Relaxed structures: AlP/GaAs0.3125P0.5Sb0.1875 on GaP(001)

Each layer is strained to the substrate's lattice, and an alloy is one quasirandom cell.

Bulk GaAs0.3125P0.5Sb0.1875, strained in its (001) plane (5 As, 16 Ga, 8 P and 3 Sb atoms), relaxed in r2SCAN+rVV10:
32
Lattice="7.6863 0 0 0 7.6863 0 0 0 11.5783" pbc="T T T"
Ga 7.681 3.908 0.634
Ga 7.639 7.621 0.688
Ga 3.838 3.841 0.901
Ga 3.903 7.684 0.949
As 1.841 3.882 2.221
As 5.837 3.875 2.219
P 5.844 7.648 2.223
As 1.856 7.651 2.217
Ga 1.763 1.922 3.61
Ga 5.916 1.869 3.562
Ga 5.789 5.811 3.701
Ga 1.906 5.77 3.75
Sb 3.854 1.913 5.076
P 7.666 1.905 5.091
P 3.862 5.786 5.099
P 7.675 5.778 5.095
Ga 7.642 3.845 6.421
Ga 7.681 7.68 6.469
Ga 3.899 3.976 6.582
Ga 3.843 7.566 6.629
As 1.87 3.87 7.911
P 5.829 3.875 7.908
P 1.862 7.653 7.906
P 5.819 7.658 7.909
Ga 5.842 1.923 9.232
Ga 1.84 1.865 9.281
Ga 5.904 5.766 9.301
Ga 1.776 5.815 9.352
Sb 3.857 1.903 10.843
As 7.668 1.906 10.818
Sb 3.855 5.779 10.841
P 7.666 5.782 10.817

A superlattice of the two layers (24 Al, 8 As, 24 Ga, 36 P and 4 Sb atoms), relaxed in r2SCAN:
96
Lattice="7.6863 0 0 0 7.6863 0 0 0 33.8439" pbc="T T T"
Al 7.679 3.848 0.643
Al 3.854 3.977 0.733
Al 3.844 7.561 0.745
Al 0 7.683 0.656
P 1.901 3.866 2.055
P 5.788 3.867 2.072
P 1.9 7.665 2.071
P 5.787 7.665 2.074
Al 1.926 1.926 3.418
Al 5.762 1.923 3.424
Al 1.895 5.762 3.462
Al 5.792 5.766 3.469
P 0.002 1.923 4.8
P 3.842 1.923 4.802
P 3.842 5.764 4.809
P 0.002 5.764 4.857
Al 0.001 0.014 6.198
Al 3.842 0.001 6.183
Al 0 3.83 6.199
Al 3.843 3.842 6.184
P 1.925 0.004 7.565
P 5.762 0.004 7.565
P 1.925 3.839 7.565
P 5.761 3.839 7.565
Al 1.923 1.922 8.941
Al 5.763 1.922 8.942
Al 1.922 5.764 8.937
Al 5.764 5.763 8.938
P 0.001 1.923 10.314
P 3.842 1.923 10.311
P 0.001 5.762 10.314
P 3.842 5.763 10.313
Al 0 0 11.687
Al 3.843 0.004 11.681
Al 0.004 3.842 11.694
Al 3.839 3.839 11.688
P 1.925 0.005 13.057
P 5.76 0.005 13.055
P 1.926 3.836 13.075
P 5.761 3.836 13.058
Al 5.765 1.92 14.44
Al 1.936 5.773 14.429
Al 5.749 5.764 14.416
Al 1.922 1.911 14.453
P 3.85 1.911 15.821
P 7.68 1.911 15.821
P 3.849 5.771 15.815
P 7.679 5.773 15.754
Ga 7.681 3.878 17.133
Ga 3.844 3.841 17.175
Ga 7.652 7.647 17.169
Ga 3.883 7.684 17.208
As 1.9 3.878 18.614
As 5.781 3.87 18.615
As 1.906 7.654 18.616
P 5.786 7.651 18.593
Ga 1.795 1.923 20.006
Ga 5.873 1.861 19.951
Ga 1.932 5.768 20.138
Ga 5.759 5.816 20.08
P 7.66 1.904 21.448
Sb 3.852 1.911 21.508
P 3.862 5.787 21.513
P 7.671 5.779 21.456
Ga 7.641 3.845 22.796
Ga 7.68 7.68 22.845
Ga 3.901 3.98 22.995
Ga 3.841 7.561 23.044
As 1.862 3.869 24.309
P 5.839 3.877 24.305
P 1.851 7.651 24.304
P 5.827 7.658 24.307
Ga 5.844 1.925 25.633
Ga 1.839 1.862 25.684
Ga 5.903 5.768 25.701
Ga 1.775 5.815 25.754
As 7.667 1.905 27.222
P 7.664 5.785 27.217
Sb 3.859 1.901 27.251
Sb 3.856 5.78 27.251
Ga 7.682 3.912 28.609
Ga 7.638 7.62 28.671
Ga 3.834 3.84 28.894
Ga 3.914 7.684 28.948
As 1.829 3.883 30.205
As 5.847 3.876 30.201
P 5.859 7.649 30.228
As 1.852 7.652 30.201
Ga 1.75 1.921 31.596
Ga 5.934 1.882 31.562
Ga 1.894 5.772 31.734
Ga 5.802 5.799 31.699
Sb 3.851 1.921 33.038
P 7.675 1.915 33.12
P 3.855 5.775 33.07
P 7.681 5.772 33.124
